Relaxed structures from a DFT study of an O vacancy near the interface of Al2O3 on Ga-terminated GaAs(001)

They can include metastable forms and reference structures, such as a clean host or a free molecule. Learned potentials proposed many of the starting structures, and made any amorphous part.

A reaction's end (Al56As48Ga56H3O94, charge +1), relaxed in r2SCAN:
257
Lattice="11.3358 0 0 0 11.3358 0 -0.0466 0.1965 31.2178" pbc="T T T"
Ga 8.662 8.693 0.169
Ga 2.571 8.814 0.244
Ga 8.16 2.738 0.27
O 1.734 4.086 0.263
Ga 5.789 5.495 0.332
Ga 0.124 11.244 0.321
Ga 5.265 0.465 0.504
Ga 2.859 2.898 0.997
As 9.814 4.282 1.39
As 1.259 7.141 1.482
As 7.061 7.256 1.492
As 4.1 10.045 1.714
As 9.892 10.046 1.75
As 1.332 1.321 1.919
As 6.965 1.45 1.885
As 4.368 4.433 1.967
Ga 8.455 5.726 2.919
Ga 11.216 2.951 2.994
Ga 2.69 5.83 3.044
Ga 5.605 8.591 3.008
Ga 11.293 8.518 3.058
Ga 8.445 0.029 3.204
Ga 5.699 2.953 3.338
Ga 2.778 11.334 3.301
As 9.845 1.545 4.515
As 1.325 4.33 4.455
As 9.847 7.105 4.451
As 4.16 7.21 4.471
As 6.995 9.94 4.538
As 4.2 1.491 4.619
As 7.134 4.417 4.576
As 1.32 9.906 4.591
Ga 11.254 0.078 5.915
Ga 2.732 2.927 5.939
Ga 11.263 5.724 5.905
Ga 5.587 5.782 5.897
Ga 8.438 8.513 5.91
Ga 5.62 0.056 5.985
Ga 8.471 2.932 5.977
Ga 2.78 8.557 5.98
As 4.187 4.343 7.326
As 9.847 9.972 7.32
As 1.335 1.477 7.358
As 7.039 1.5 7.368
As 9.878 4.327 7.389
As 1.346 7.128 7.356
As 7.004 7.147 7.366
As 4.188 9.983 7.39
Ga 8.454 0.056 8.748
Ga 2.76 0.063 8.781
Ga 5.587 2.911 8.756
Ga 11.262 2.883 8.784
Ga 2.781 5.739 8.761
Ga 8.417 5.718 8.777
Ga 5.609 8.572 8.792
Ga 11.268 8.568 8.753
As 9.85 1.446 10.209
As 4.191 1.478 10.184
As 1.364 4.309 10.152
As 6.999 4.305 10.215
As 4.176 7.164 10.206
As 9.829 7.16 10.174
As 1.353 9.961 10.209
As 7.046 9.997 10.178
Ga 11.28 5.737 11.526
Ga 8.39 2.832 11.611
Ga 2.749 2.891 11.56
Ga 5.594 5.759 11.617
Ga 8.426 8.573 11.607
Ga 5.631 11.395 11.587
Ga 11.277 11.37 11.626
Ga 2.776 8.569 11.662
As 9.884 4.283 12.905
As 1.385 1.461 13.01
As 4.129 4.322 12.966
As 1.322 7.096 13.032
As 4.257 9.999 13.046
As 6.984 1.428 13.101
As 6.968 7.23 13.052
As 9.868 9.934 13.066
Ga 8.468 5.725 14.221
Ga 11.248 2.871 14.348
Ga 2.91 0.148 14.425
Ga 5.49 2.927 14.394
Ga 2.751 5.694 14.444
Ga 0.006 8.559 14.48
Ga 8.409 11.271 14.493
Ga 5.517 8.565 14.617
As 6.978 4.431 15.579
As 9.846 1.458 15.779
As 9.811 7.038 15.83
As 1.567 9.984 15.783
As 1.345 4.158 15.874
As 3.954 7.154 15.947
As 4.134 1.629 15.995
As 7.065 9.924 16.1
Ga 8.227 2.887 16.875
Ga 0.21 0.22 16.974
Ga 11.169 5.508 17.132
Ga 5.604 5.785 17.069
Ga 5.832 0.401 17.239
Ga 8.181 8.012 17.367
Ga 2.401 2.697 17.611
Ga 2.725 8.762 17.688
O 7.015 1.787 17.885
H 5.036 4.689 18.049
O 6.655 7.127 17.965
H 0.948 7.915 18.009
O 1.282 1.248 18.191
O 8.765 3.716 18.411
O 11.167 10.436 18.429
O 4.364 8.485 18.616
O 4.798 11.285 18.708
Al 11.069 8.751 18.839
O 11.228 5.1 18.893
O 9.425 8.008 18.868
O 2.808 3.909 18.978
O 2.358 10.035 19.22
Al 7.54 2.44 19.503
Al 5.813 7.641 19.545
Al 1.124 11.322 19.57
Al 10.024 3.874 19.697
Al 4.076 9.805 19.812
Al 5.207 0.847 20.131
O 6.408 3.804 20.06
Al 4.378 4.093 20.058
Al 1.391 4.78 20.105
O 4.889 6.081 20.179
O 1.864 6.648 20.234
O 6.921 0.795 20.327
O 9.129 2.328 20.305
O 0.342 3.195 20.333
O 7.328 6.929 20.413
O 6.081 9.344 20.422
Al 8.868 7.704 20.6
O -0.011 8.638 20.594
O 4.345 2.288 20.701
Al 7.245 5.211 20.811
O 10.899 11.308 20.769
O 9.052 4.934 20.853
O 1.861 0.915 20.998
Al 3.449 6.724 21.027
O 3.862 8.468 21.142
O 8.738 9.39 21.105
Al 7.331 10.528 21.206
O 4.288 11.065 21.196
O 3.058 4.697 21.254
Al 9.74 1.152 21.358
Al 0.57 7.103 21.405
O 0.307 5.321 21.617
Al 10.397 9.836 21.606
Al 0.901 2.239 21.663
Al 3.382 1.237 21.846
O 9.892 7.155 22.045
O 8.577 0.256 22.227
Al 5.028 9.287 22.272
Al 9.998 5.278 22.394
O 6.758 5.22 22.519
O 10.772 1.88 22.611
O 2.183 2.757 22.803
O 6.475 10.346 22.841
O 3.543 6.579 22.899
Al 2.981 4.51 23.024
O 1.055 7.698 23.012
O 6.046 7.886 23.031
O 6.677 2.122 23.261
O 9.024 3.871 23.305
Al 5.39 6.2 23.327
O 10.76 9.71 23.328
O 3.99 0.87 23.472
Al 7.232 3.808 23.509
O 4.628 4.394 23.609
O 3.726 9.419 23.602
Al 7.667 0.356 23.763
Al 10.653 7.634 23.837
Al 2.644 7.936 23.807
Al 9.846 2.476 24.007
O 10.65 5.835 24.018
Al 7.151 8.861 24.1
O 1.493 0.706 24.277
Al 5.346 1.628 24.287
Al 0.384 10.685 24.484
Al 3.084 10.91 24.467
Al 1.549 2.588 24.62
O 2.033 4.456 24.552
O 8.257 10.196 24.565
O 8.779 7.816 24.68
O 8.77 1.404 24.838
O 11.166 3.102 24.956
O 1.767 9.699 25.02
O 5.292 6.301 25.077
O 6.431 0.505 25.214
O 6.816 4.228 25.153
Al 5.005 4.468 25.407
Al 10.871 4.82 25.404
O 4.683 2.662 25.521
O 2.325 7.193 25.472
Al 9.484 9.393 25.519
O 11.024 8.184 25.573
O 6.116 8.965 25.623
O 10.611 10.789 25.834
O 3.993 11.406 25.946
Al 2.246 5.471 26.022
Al 1.336 8.474 26.243
O 9.389 5.141 26.325
Al 5.849 7.344 26.348
Al 7.801 1.156 26.427
O 2.034 2.318 26.379
Al 5.654 10.532 26.385
Al 8.958 7.101 26.511
Al 3.711 1.743 26.615
O 3.755 4.872 26.647
Al 7.603 4.576 26.716
O 0.627 5.246 26.738
O 7.334 6.511 26.817
O 7.927 2.79 27.037
O 8.87 8.911 27.101
O 4.61 7.237 27.59
Al 10.547 11.1 27.565
O 6.692 11.495 27.616
O 9.084 0.697 27.805
Al 0.868 2.308 27.782
O 6.049 4.53 27.797
O 2.091 9.022 27.763
O 4.831 9.841 27.856
O 0.711 0.562 28.027
O 10.678 3.17 27.99
O 9.949 6.921 27.999
Al 10.403 5.178 28.108
O 4.353 1.68 28.231
Al 4.508 5.54 28.269
Al 9.017 2.658 28.432
Al 3.747 8.539 28.401
O 11.01 9.702 28.511
O 8.628 4.52 28.746
Al 9.658 8.551 28.773
Al 4.824 11.312 28.789
Al 1.426 10.354 28.928
O 1.864 2.843 29.131
O 3.031 5.387 29.121
Al 7.692 11.456 29.228
Al 6.95 4.857 29.294
O 3.022 11.293 29.306
Al 3.137 1.722 29.548
O 0.1 5.346 29.591
O 5.682 6.032 29.737
O 8.428 9.842 29.718
Al 1.716 4.579 29.806
O 8.284 1.85 29.88
O 3.518 8.48 30.079
O 6.01 11.447 30.094
H 10.764 0.943 30.404
O 9.783 7.723 30.475
O 1.17 10.133 30.711
O 6.901 4.218 30.928
O 3.942 1.968 31.071
Ga 10.855 6.257 31.147

A reaction's end (Al56As48Ga56H3O94, charge +1), relaxed in r2SCAN:
257
Lattice="11.3358 0 0 0 11.3358 0 -0.0466 0.1965 31.2178" pbc="T T T"
Ga 8.668 8.692 0.173
Ga 8.167 2.737 0.273
O 1.753 4.096 0.254
Ga 5.794 5.494 0.336
Ga 2.57 8.817 0.25
Ga 0.129 11.254 0.322
Ga 5.27 0.468 0.508
Ga 2.868 2.905 0.997
As 9.816 4.287 1.395
As 1.259 7.147 1.485
As 7.061 7.262 1.489
As 4.1 10.053 1.715
As 9.894 10.058 1.747
As 1.337 1.335 1.919
As 6.967 1.457 1.888
As 4.372 4.441 1.972
Ga 8.457 5.738 2.924
Ga 11.221 2.963 3.002
Ga 5.608 8.602 3.01
Ga 2.694 5.842 3.05
Ga 11.294 8.532 3.06
Ga 8.45 0.039 3.209
Ga 5.703 2.963 3.344
Ga 2.781 11.347 3.304
As 9.845 1.56 4.516
As 1.326 4.348 4.46
As 9.846 7.124 4.452
As 4.162 7.227 4.473
As 6.996 9.955 4.54
As 4.2 1.506 4.621
As 7.135 4.433 4.578
As 1.319 9.923 4.591
Ga 11.258 0.098 5.919
Ga 2.735 2.946 5.945
Ga 11.265 5.75 5.911
Ga 5.589 5.802 5.901
Ga 8.44 8.533 5.916
Ga 5.622 0.075 5.99
Ga 8.474 2.952 5.982
Ga 2.782 8.577 5.984
As 4.187 4.367 7.329
As 9.847 9.997 7.322
As 1.335 1.5 7.36
As 7.038 1.526 7.37
As 9.879 4.353 7.388
As 1.345 7.158 7.363
As 7.003 7.17 7.368
As 4.186 10.007 7.391
Ga 2.761 0.09 8.787
Ga 8.458 0.086 8.751
Ga 5.59 2.941 8.763
Ga 11.264 2.912 8.787
Ga 8.423 5.747 8.78
Ga 2.779 5.764 8.766
Ga 5.605 8.597 8.792
Ga 11.273 8.607 8.766
As 4.187 1.512 10.185
As 9.849 1.484 10.209
As 1.363 4.336 10.155
As 7.005 4.337 10.217
As 4.168 7.196 10.206
As 9.838 7.189 10.172
As 1.349 10.012 10.228
As 7.043 10.026 10.17
Ga 11.285 5.766 11.537
Ga 5.633 0.094 11.578
Ga 2.746 2.921 11.573
Ga 8.399 2.87 11.622
Ga 5.595 5.795 11.61
Ga 8.437 8.613 11.595
Ga 11.282 0.108 11.654
Ga 2.761 8.594 11.668
As 9.887 4.319 12.921
As 4.134 4.359 12.959
As 1.315 7.127 13.044
As 6.987 7.259 13.027
As 4.248 10.04 13.027
As 6.983 1.462 13.096
As 1.364 1.555 13.067
As 9.869 9.984 13.051
Ga 8.482 5.772 14.231
Ga 2.892 0.178 14.41
Ga 5.477 2.951 14.386
Ga 2.729 5.684 14.449
Ga 11.274 3.025 14.463
Ga 11.26 8.551 14.479
Ga 8.424 11.323 14.485
Ga 5.565 8.627 14.557
As 6.988 4.438 15.561
As 1.545 9.981 15.742
As 9.862 1.499 15.795
As 9.822 7.03 15.846
As 4.035 7.172 15.852
As 4.099 1.66 15.983
As 1.298 4.398 16.016
As 7.066 9.97 16.079
Ga 8.218 2.902 16.879
Ga 0.202 0.199 16.966
Ga 5.623 5.787 17.039
Ga 5.804 0.421 17.207
Ga 8.166 8.024 17.306
Ga 0.227 6.189 17.473
Ga 2.865 8.744 17.514
Ga 2.344 2.735 17.572
O 6.98 1.794 17.877
H 4.992 4.727 18.035
O 6.669 7.113 17.956
O 1.274 1.224 18.191
O 11.198 10.344 18.392
O 8.694 3.698 18.454
O 4.396 8.449 18.607
Al 11.042 8.64 18.74
O 4.795 11.255 18.688
O 9.35 8.026 18.864
O 2.784 3.86 19.031
O 11.288 5.027 18.953
O 2.372 9.972 19.186
H 1.817 7.242 19.421
Al 7.54 2.434 19.487
Al 5.84 7.617 19.527
Al 1.138 11.258 19.533
Al 10.016 3.849 19.668
Al 4.079 9.775 19.782
Al 5.215 0.825 20.101
O 6.388 3.784 20.078
Al 4.387 4.071 20.055
Al 1.358 4.6 20.124
O 4.896 6.053 20.185
O 1.894 6.699 20.235
O 6.924 0.768 20.314
O 9.125 2.304 20.308
O 0.314 3.1 20.402
O 7.324 6.889 20.424
O 6.094 9.308 20.429
O -0.012 8.578 20.534
Al 8.848 7.692 20.583
O 4.341 2.26 20.698
O 10.893 11.28 20.731
Al 7.258 5.174 20.82
O 9.069 4.902 20.862
O 1.874 0.825 21.012
Al 3.525 6.69 21.104
O 3.863 8.439 21.133
O 8.742 9.36 21.131
Al 7.335 10.51 21.204
O 4.312 11.028 21.178
Al 9.733 1.118 21.346
O 3.028 4.744 21.261
Al 0.474 7.089 21.455
O 0.362 5.308 21.615
Al 10.416 9.802 21.565
Al 0.896 2.117 21.7
Al 3.404 1.179 21.826
O 9.919 7.119 22.024
O 8.562 0.24 22.22
Al 5.036 9.27 22.253
Al 10.019 5.224 22.39
O 6.776 5.192 22.533
O 10.767 1.781 22.644
O 2.171 2.734 22.799
O 6.476 10.321 22.844
O 3.554 6.582 22.933
Al 2.967 4.476 23.033
O 1.054 7.676 23.015
O 6.051 7.861 23.029
O 6.682 2.1 23.263
O 9.046 3.827 23.302
Al 5.411 6.177 23.347
O 10.777 9.69 23.293
O 3.997 0.846 23.46
Al 7.252 3.777 23.515
O 4.622 4.384 23.605
O 3.735 9.407 23.587
Al 7.667 0.336 23.762
Al 2.637 7.944 23.828
Al 10.636 7.609 23.859
Al 9.853 2.429 24.017
O 10.657 5.804 24.008
Al 7.145 8.854 24.09
O 1.504 0.679 24.276
Al 5.348 1.604 24.284
Al 0.388 10.657 24.462
Al 3.092 10.891 24.459
Al 1.552 2.565 24.626
O 2.027 4.434 24.558
O 8.263 10.175 24.56
O 8.796 7.795 24.671
O 8.765 1.377 24.847
O 11.169 3.074 24.957
O 1.773 9.658 24.991
O 5.307 6.277 25.09
O 6.429 0.482 25.213
O 6.823 4.204 25.154
Al 5.011 4.445 25.411
Al 10.873 4.793 25.404
O 4.679 2.64 25.512
O 2.322 7.175 25.482
Al 9.482 9.379 25.524
O 11.026 8.168 25.576
O 6.119 8.949 25.622
O 10.624 10.767 25.823
O 3.992 11.386 25.941
Al 2.246 5.452 26.031
O 9.391 5.129 26.318
Al 1.336 8.459 26.251
Al 7.8 1.137 26.432
O 2.036 2.298 26.38
Al 5.858 7.33 26.353
Al 5.656 10.515 26.389
Al 8.963 7.083 26.516
Al 3.712 1.723 26.614
O 3.758 4.851 26.642
Al 7.607 4.559 26.721
O 0.625 5.225 26.738
O 7.341 6.497 26.821
O 7.927 2.772 27.036
O 8.867 8.894 27.1
O 4.613 7.228 27.587
Al 10.554 11.089 27.557
O 6.699 11.477 27.615
O 9.092 0.684 27.799
Al 0.87 2.298 27.785
O 6.045 4.518 27.791
O 2.096 9.019 27.758
O 4.832 9.83 27.859
O 0.714 0.552 28.023
O 10.677 3.159 27.989
O 9.955 6.909 27.999
Al 10.402 5.165 28.111
O 4.357 1.665 28.228
Al 4.503 5.531 28.264
Al 9.017 2.642 28.431
Al 3.747 8.526 28.403
O 11.014 9.689 28.5
O 8.62 4.51 28.73
Al 9.66 8.542 28.777
Al 4.82 11.297 28.799
Al 1.428 10.347 28.932
O 1.87 2.841 29.125
O 3.003 5.406 29.082
Al 7.693 11.446 29.233
Al 6.943 4.844 29.291
O 3.021 11.289 29.31
Al 3.142 1.719 29.549
O 0.092 5.333 29.594
O 5.666 6.01 29.734
O 8.433 9.834 29.714
Al 1.714 4.581 29.798
O 8.286 1.84 29.878
O 3.513 8.484 30.079
O 6.012 11.439 30.096
H 10.78 0.953 30.395
O 9.787 7.719 30.475
O 1.166 10.133 30.711
O 6.91 4.217 30.927
O 3.951 1.974 31.066
Ga 10.858 6.253 31.154

A reaction's end (Al56As48Ga56H3O94, charge +1), relaxed in r2SCAN:
257
Lattice="11.3358 0 0 0 11.3358 0 -0.0466 0.1965 31.2178" pbc="T T T"
Ga 8.665 8.701 0.174
Ga 2.569 8.819 0.24
Ga 8.164 2.742 0.27
O 1.736 4.09 0.277
Ga 5.795 5.499 0.343
Ga 0.128 11.25 0.325
Ga 5.271 0.468 0.502
Ga 2.868 2.902 0.999
As 9.826 4.281 1.387
As 1.27 7.14 1.479
As 7.076 7.255 1.495
As 4.113 10.041 1.706
As 9.905 10.045 1.754
As 1.349 1.318 1.919
As 6.978 1.444 1.882
As 4.381 4.428 1.973
Ga 8.474 5.722 2.917
Ga 11.232 2.949 2.988
Ga 2.704 5.828 3.04
Ga 5.621 8.589 3.002
Ga 11.31 8.516 3.055
Ga 8.461 0.027 3.203
Ga 5.718 2.946 3.336
Ga 2.798 11.328 3.296
As 1.346 4.321 4.449
As 9.871 7.097 4.447
As 9.869 1.537 4.508
As 4.185 7.202 4.462
As 7.017 9.931 4.534
As 4.224 1.48 4.615
As 7.158 4.408 4.571
As 1.346 9.898 4.585
Ga 11.283 0.069 5.904
Ga 2.759 2.918 5.931
Ga 11.289 5.715 5.898
Ga 5.614 5.775 5.886
Ga 8.466 8.504 5.902
Ga 5.647 0.046 5.979
Ga 8.5 2.923 5.968
Ga 2.812 8.547 5.968
As 1.368 1.462 7.349
As 4.222 4.33 7.314
As 1.385 7.114 7.341
As 9.884 9.958 7.309
As 7.075 1.486 7.357
As 9.911 4.311 7.379
As 7.037 7.132 7.356
As 4.223 9.965 7.38
Ga 5.627 2.898 8.74
Ga 2.82 5.725 8.746
Ga 11.314 8.553 8.736
Ga 8.496 11.379 8.733
Ga 11.298 2.867 8.774
Ga 8.453 5.701 8.764
Ga 5.652 8.56 8.781
Ga 2.796 11.379 8.766
As 1.412 4.287 10.133
As 9.886 7.133 10.147
As 4.242 1.447 10.157
As 9.89 1.429 10.2
As 7.043 4.282 10.204
As 4.221 7.148 10.191
As 1.391 9.946 10.201
As 7.104 9.975 10.164
Ga 2.796 2.85 11.524
Ga -0.012 5.703 11.508
Ga 8.435 2.811 11.608
Ga 5.639 5.741 11.597
Ga 2.827 8.554 11.643
Ga 8.506 8.553 11.578
Ga 5.696 11.383 11.564
Ga 11.313 11.353 11.622
As 9.94 4.25 12.901
As 4.183 4.269 12.924
As 1.43 1.446 12.993
As 1.357 7.085 13.002
As 7.067 7.191 13.004
As 4.321 9.989 13.013
As 7.042 1.4 13.102
As 9.916 9.915 13.071
Ga 8.562 5.715 14.227
Ga 2.729 5.591 14.349
Ga 2.979 0.152 14.386
Ga 11.289 2.831 14.357
Ga 5.551 2.908 14.385
Ga 0.057 8.534 14.483
Ga 5.683 8.591 14.52
Ga 8.45 11.232 14.52
As 7.094 4.365 15.563
As 4.214 6.954 15.676
As 1.703 9.939 15.741
As 9.945 1.369 15.806
As 9.831 7.073 15.839
As 1.34 4.176 15.88
As 4.162 1.641 15.978
As 7.104 9.89 16.139
Ga 8.297 2.793 16.878
Ga 0.335 0.123 17.008
Ga 11.135 5.528 17.144
Ga 5.737 5.685 17.076
Ga 5.816 0.37 17.237
Ga 3.077 8.391 17.194
Ga 8.233 7.964 17.49
Ga 2.427 2.734 17.592
O 7.021 1.753 17.874
H 5.017 4.64 17.989
O 6.601 7.112 17.972
H 1.512 7.894 17.981
O 1.332 1.285 18.196
O 8.761 3.692 18.4
O -0.011 10.394 18.476
O 4.302 8.516 18.564
O 4.709 11.285 18.691
O 11.227 5.064 18.887
O 9.356 7.808 18.895
O 2.798 3.93 18.982
Al 0.855 8.987 19.112
Al 7.507 2.434 19.499
O 2.204 10.077 19.548
Al 5.777 7.631 19.56
Al 1.07 0.18 19.655
Al 9.992 3.873 19.704
Al 3.988 9.805 19.787
O 6.382 3.811 20.049
Al 5.168 0.833 20.116
Al 4.346 4.108 20.071
Al 1.351 4.775 20.106
O 4.808 6.06 20.137
O 1.794 6.685 20.247
O 6.88 0.787 20.306
O 9.082 2.342 20.329
O 0.302 3.183 20.347
O 6.05 9.353 20.393
O 7.245 6.929 20.477
Al 8.829 7.691 20.548
O 0.061 8.649 20.643
O 4.327 2.292 20.698
Al 7.22 5.207 20.825
O 10.864 11.358 20.772
O 9.021 4.934 20.861
Al 3.397 6.708 21.031
O 1.826 1.024 21.067
O 3.871 8.437 21.095
O 8.723 9.384 21.091
Al 7.315 10.518 21.188
O 4.249 11.065 21.191
O 2.997 4.714 21.266
Al 9.702 1.179 21.389
Al 0.488 7.082 21.452
Al 10.388 9.833 21.549
O 0.282 5.288 21.644
Al 0.861 2.326 21.744
Al 3.377 1.247 21.848
O 9.893 7.156 22.02
O 8.528 0.269 22.221
Al 4.999 9.288 22.247
Al 9.958 5.278 22.405
O 6.708 5.208 22.526
O 10.728 1.905 22.648
O 6.446 10.339 22.828
O 2.135 2.828 22.875
O 3.496 6.593 22.903
O 6.003 7.889 23.032
Al 2.918 4.563 23.056
O 1.015 7.674 23.051
O 6.639 2.13 23.263
O 8.986 3.881 23.32
Al 5.352 6.208 23.335
O 10.733 9.731 23.294
O 3.96 0.886 23.472
Al 7.197 3.811 23.519
O 4.572 4.417 23.623
O 3.681 9.432 23.569
Al 7.631 0.367 23.758
Al 10.61 7.65 23.842
Al 2.6 7.956 23.825
Al 9.809 2.5 24.044
O 10.599 5.848 24.025
Al 7.116 8.876 24.084
O 1.464 0.724 24.289
Al 5.312 1.641 24.294
Al 0.349 10.699 24.46
Al 3.049 10.922 24.458
O 1.977 4.514 24.597
O 8.22 10.211 24.567
Al 1.519 2.619 24.656
O 8.753 7.833 24.669
O 8.732 1.414 24.845
O 11.135 3.123 24.987
O 1.732 9.704 25.001
O 5.263 6.312 25.084
O 6.396 0.515 25.214
O 6.779 4.231 25.162
Al 4.969 4.48 25.415
Al 10.867 4.849 25.415
O 4.646 2.673 25.525
O 2.308 7.222 25.502
Al 9.448 9.41 25.518
O 10.988 8.196 25.579
O 6.087 8.975 25.616
O 10.587 10.799 25.824
O 3.96 11.411 25.94
Al 2.226 5.507 26.066
Al 1.3 8.499 26.249
O 9.372 5.154 26.332
Al 5.831 7.356 26.347
Al 7.774 1.167 26.431
O 2.013 2.334 26.4
Al 5.628 10.541 26.378
Al 8.943 7.111 26.513
Al 3.685 1.745 26.62
Al 7.582 4.589 26.715
O 3.736 4.887 26.668
O 0.6 5.279 26.772
O 7.317 6.521 26.809
O 7.913 2.802 27.041
O 8.844 8.922 27.103
O 4.602 7.247 27.599
Al 10.531 11.109 27.556
O 6.672 11.503 27.614
O 9.065 0.7 27.803
Al 0.852 2.316 27.803
O 6.04 4.542 27.81
O 2.075 9.042 27.761
O 4.812 9.853 27.85
O 0.693 0.57 28.031
O 10.666 3.18 28.003
O 9.925 6.933 28.008
Al 10.393 5.194 28.116
O 4.342 1.687 28.23
Al 4.502 5.553 28.285
Al 9.004 2.672 28.435
Al 3.73 8.551 28.395
O 10.995 9.711 28.502
O 8.622 4.529 28.758
Al 9.641 8.564 28.774
Al 4.818 11.321 28.787
Al 1.412 10.367 28.929
O 1.854 2.849 29.147
O 3.023 5.398 29.136
Al 7.686 11.463 29.224
Al 6.945 4.864 29.303
O 3.011 11.303 29.31
Al 3.133 1.729 29.554
O 0.094 5.355 29.6
O 8.421 9.849 29.722
Al 1.709 4.588 29.82
O 5.679 6.04 29.75
O 8.279 1.856 29.88
O 3.51 8.487 30.073
O 6.006 11.452 30.091
H 10.764 0.956 30.415
O 9.786 7.735 30.48
O 1.161 10.134 30.71
O 6.901 4.221 30.936
O 3.95 1.974 31.071
Ga 10.853 6.27 31.152
